Relaxed structures: P63/mmc MoS2(0001) on F-43m VFeSb(110)

8 cells of MoS2(0001) on 3 of VFeSb(110), with [1-100] along [001]; the film is strained by +4.3% and −4.1% in the plane and +0.5% along its normal. The learned potential PET-MAD placed the film on the substrate, for up to three pairs of terminations. DFT then relaxed up to 6 Å on each side of the interface, with the rest of the substrate held and the rest of the film rigid, and the same atoms of each slab alone.

The interface (33 Fe, 32 Mo, 64 S, 33 Sb and 33 V atoms), relaxed in r2SCAN+rVV10:
195
Lattice="0 5.7383 0 -12.1727 0 0 0 0 57.6" pbc="T T F"
Sb -8.116 2.68 6.563
Sb -4.058 2.68 6.563
Sb -0.001 2.68 6.563
Fe -10.144 4.205 6.989
Fe -6.086 4.205 6.989
Fe -2.029 4.205 6.989
V -8.117 5.588 6.987
V -4.059 5.588 6.987
V -0.002 5.588 6.987
V -10.144 2.849 8.688
V -6.086 2.849 8.688
V -2.029 2.849 8.688
Fe -8.117 1.352 8.768
Fe -4.059 1.352 8.768
Fe -0.002 1.352 8.768
Sb -10.146 5.712 8.9
Sb -6.088 5.712 8.9
Sb -2.03 5.712 8.9
Sb -8.117 2.826 10.788
Sb -4.059 2.826 10.788
Sb -0.002 2.826 10.788
Fe -10.146 4.268 10.901
Fe -6.089 4.268 10.901
Fe -2.031 4.268 10.901
V -8.114 5.696 10.884
V -4.057 5.696 10.884
V 0.001 5.696 10.884
Sb -10.144 0 12.864
Sb -6.086 0 12.864
Sb -2.029 0 12.864
Fe -8.115 1.435 12.864
Fe -4.058 1.435 12.864
Fe 0 1.435 12.864
V -10.144 2.869 12.864
V -6.086 2.869 12.864
V -2.029 2.869 12.864
V -8.115 0 14.893
V -4.058 0 14.893
V 0 0 14.893
Sb -8.115 2.869 14.893
Sb -4.058 2.869 14.893
Sb 0 2.869 14.893
Fe -10.144 4.304 14.893
Fe -6.086 4.304 14.893
Fe -2.029 4.304 14.893
Sb -10.144 0 16.922
Sb -6.086 0 16.922
Sb -2.029 0 16.922
Fe -8.115 1.435 16.922
Fe -4.058 1.435 16.922
Fe 0 1.435 16.922
V -10.144 2.869 16.922
V -6.086 2.869 16.922
V -2.029 2.869 16.922
V -8.115 0 18.95
V -4.058 0 18.95
V 0 0 18.95
Sb -8.115 2.869 18.95
Sb -4.058 2.869 18.95
Sb 0 2.869 18.95
Fe -10.144 4.304 18.95
Fe -6.086 4.304 18.95
Fe -2.029 4.304 18.95
Sb -10.144 0 20.979
Sb -6.086 0 20.979
Sb -2.029 0 20.979
Fe -8.115 1.435 20.979
Fe -4.058 1.435 20.979
Fe 0 1.435 20.979
V -10.144 2.869 20.979
V -6.086 2.869 20.979
V -2.029 2.869 20.979
Sb -12.146 2.926 22.948
Sb -4.084 2.926 22.948
V -12.152 0.039 23.013
V -4.078 0.039 23.013
Sb -8.115 2.847 23.029
Fe -2.029 4.298 23.006
Fe -10.105 4.331 23.062
Fe -6.126 4.33 23.062
V -8.115 5.724 23.051
Fe -12.167 1.44 24.897
Fe -4.063 1.44 24.897
V -2.029 2.872 24.894
Sb -2.029 0.012 25.015
V -10.171 2.899 25.025
V -6.06 2.899 25.025
Sb -10.142 0.021 25.134
Sb -6.088 0.021 25.133
Fe -8.115 1.476 25.144
Sb -3.962 2.874 26.875
Sb -0.096 2.873 26.875
Sb -8.115 3.185 26.991
V -3.965 0.102 27.112
V -0.093 0.101 27.112
Fe -2.029 4.46 27.144
V -8.114 0.431 27.234
Fe -10.428 4.476 27.248
Fe -5.802 4.478 27.249
S -3.623 1.005 29.314
S -0.435 1.005 29.314
S -2.029 4.058 29.282
S -10.964 4.09 29.392
S -5.266 4.09 29.392
S -9.517 1.051 29.496
S -6.713 1.051 29.496
S -8.115 3.998 29.743
Mo -2.029 2.061 30.797
Mo -11.127 2.075 30.929
Mo -5.104 2.075 30.929
Mo -3.569 4.904 30.936
Mo -0.489 4.904 30.936
Mo -8.115 2.082 31.161
Mo -9.632 4.979 31.186
Mo -6.598 4.979 31.186
S -3.509 1.086 32.405
S -0.548 1.086 32.405
S -2.029 3.885 32.422
S -9.713 1.153 32.65
S -6.518 1.153 32.65
S -11.228 3.91 32.559
S -5.003 3.911 32.559
S -8.115 3.977 32.757
S -11.159 2.163 35.678
S -8.115 2.163 35.678
S -5.072 2.163 35.678
S -2.029 2.163 35.678
S -9.637 5.032 35.678
S -6.594 5.032 35.678
S -3.551 5.032 35.678
S -0.507 5.032 35.678
Mo -9.637 1.186 37.233
Mo -6.594 1.186 37.233
Mo -3.551 1.186 37.233
Mo -0.508 1.186 37.233
Mo -11.159 4.055 37.233
Mo -8.116 4.055 37.233
Mo -5.072 4.055 37.233
Mo -2.029 4.055 37.233
S -11.159 2.163 38.789
S -8.115 2.163 38.789
S -5.072 2.163 38.789
S -2.029 2.163 38.789
S -9.637 5.032 38.789
S -6.594 5.032 38.789
S -3.551 5.032 38.789
S -0.508 5.032 38.789
S -9.629 1.194 41.908
S -6.586 1.194 41.908
S -3.543 1.194 41.908
S -0.499 1.194 41.908
S -11.151 4.063 41.908
S -8.107 4.063 41.908
S -5.064 4.063 41.908
S -2.021 4.063 41.908
Mo -11.151 2.171 43.464
Mo -8.108 2.171 43.464
Mo -5.065 2.171 43.464
Mo -2.022 2.171 43.464
Mo -9.63 5.041 43.464
Mo -6.586 5.041 43.464
Mo -3.543 5.041 43.464
Mo -0.5 5.041 43.464
S -9.629 1.195 45.021
S -6.586 1.195 45.021
S -3.543 1.195 45.021
S -0.499 1.195 45.021
S -11.151 4.064 45.021
S -8.107 4.064 45.021
S -5.064 4.064 45.021
S -2.021 4.064 45.021
S -11.162 2.186 48.083
S -8.118 2.186 48.083
S -5.075 2.186 48.083
S -2.032 2.186 48.083
S -9.64 5.055 48.083
S -6.597 5.055 48.083
S -3.554 5.055 48.083
S -0.511 5.055 48.083
Mo -9.64 1.209 49.638
Mo -6.597 1.209 49.638
Mo -3.554 1.209 49.638
Mo -0.51 1.209 49.638
Mo -11.162 4.078 49.638
Mo -8.118 4.078 49.638
Mo -5.075 4.078 49.638
Mo -2.032 4.078 49.638
S -11.161 2.184 51.194
S -8.117 2.184 51.194
S -5.074 2.184 51.194
S -2.031 2.184 51.194
S -9.639 5.053 51.194
S -6.596 5.053 51.194
S -3.553 5.053 51.194
S -0.509 5.053 51.194

The strained slab of P63/mmc MoS2(0001) alone (32 Mo and 64 S atoms), relaxed in r2SCAN+rVV10:
96
Lattice="0 5.7383 0 -12.1727 0 0 0 0 35.84" pbc="T T F"
S -9.641 1.198 7.075
S -6.599 1.199 7.076
S -3.555 1.199 7.076
S -0.512 1.199 7.076
S -11.163 4.068 7.076
S -8.12 4.068 7.075
S -5.077 4.068 7.075
S -2.033 4.068 7.076
Mo -11.164 2.174 8.632
Mo -8.121 2.174 8.632
Mo -5.078 2.174 8.632
Mo -2.034 2.174 8.632
Mo -9.642 5.043 8.631
Mo -6.599 5.043 8.631
Mo -3.556 5.043 8.631
Mo -0.513 5.043 8.632
S -9.642 1.196 10.187
S -6.6 1.196 10.187
S -3.556 1.197 10.187
S -0.513 1.196 10.187
S -11.164 4.065 10.187
S -8.121 4.066 10.186
S -5.078 4.066 10.187
S -2.035 4.066 10.187
S -11.153 2.187 13.249
S -8.11 2.187 13.249
S -5.066 2.187 13.249
S -2.023 2.187 13.249
S -9.631 5.056 13.249
S -6.588 5.056 13.249
S -3.545 5.056 13.249
S -0.502 5.056 13.249
Mo -9.631 1.21 14.804
Mo -6.588 1.21 14.804
Mo -3.545 1.21 14.804
Mo -0.502 1.21 14.804
Mo -11.153 4.079 14.804
Mo -8.11 4.079 14.804
Mo -5.067 4.079 14.804
Mo -2.023 4.079 14.804
S -11.153 2.187 16.36
S -8.11 2.187 16.36
S -5.066 2.187 16.36
S -2.023 2.187 16.36
S -9.631 5.056 16.36
S -6.588 5.056 16.36
S -3.545 5.056 16.36
S -0.502 5.056 16.36
S -9.623 1.218 19.479
S -6.58 1.218 19.479
S -3.537 1.218 19.479
S -0.494 1.218 19.479
S -11.145 4.087 19.479
S -8.102 4.087 19.479
S -5.058 4.087 19.479
S -2.015 4.087 19.479
Mo -11.145 2.196 21.035
Mo -8.102 2.196 21.035
Mo -5.059 2.196 21.035
Mo -2.016 2.196 21.035
Mo -9.624 5.065 21.035
Mo -6.58 5.065 21.035
Mo -3.537 5.065 21.035
Mo -0.494 5.065 21.035
S -9.623 1.219 22.592
S -6.58 1.219 22.592
S -3.537 1.219 22.592
S -0.493 1.219 22.592
S -11.145 4.088 22.592
S -8.102 4.088 22.592
S -5.058 4.088 22.592
S -2.015 4.088 22.592
S -11.156 2.21 25.654
S -8.113 2.21 25.654
S -5.069 2.21 25.654
S -2.026 2.21 25.654
S -9.634 5.079 25.654
S -6.591 5.079 25.654
S -3.548 5.079 25.654
S -0.505 5.079 25.654
Mo -9.634 1.233 27.209
Mo -6.591 1.233 27.209
Mo -3.548 1.233 27.209
Mo -0.505 1.233 27.209
Mo -11.156 4.102 27.209
Mo -8.113 4.102 27.209
Mo -5.069 4.102 27.209
Mo -2.026 4.102 27.209
S -11.155 2.208 28.765
S -8.112 2.208 28.765
S -5.069 2.208 28.765
S -2.025 2.208 28.765
S -9.633 5.077 28.765
S -6.59 5.077 28.765
S -3.547 5.077 28.765
S -0.504 5.077 28.765
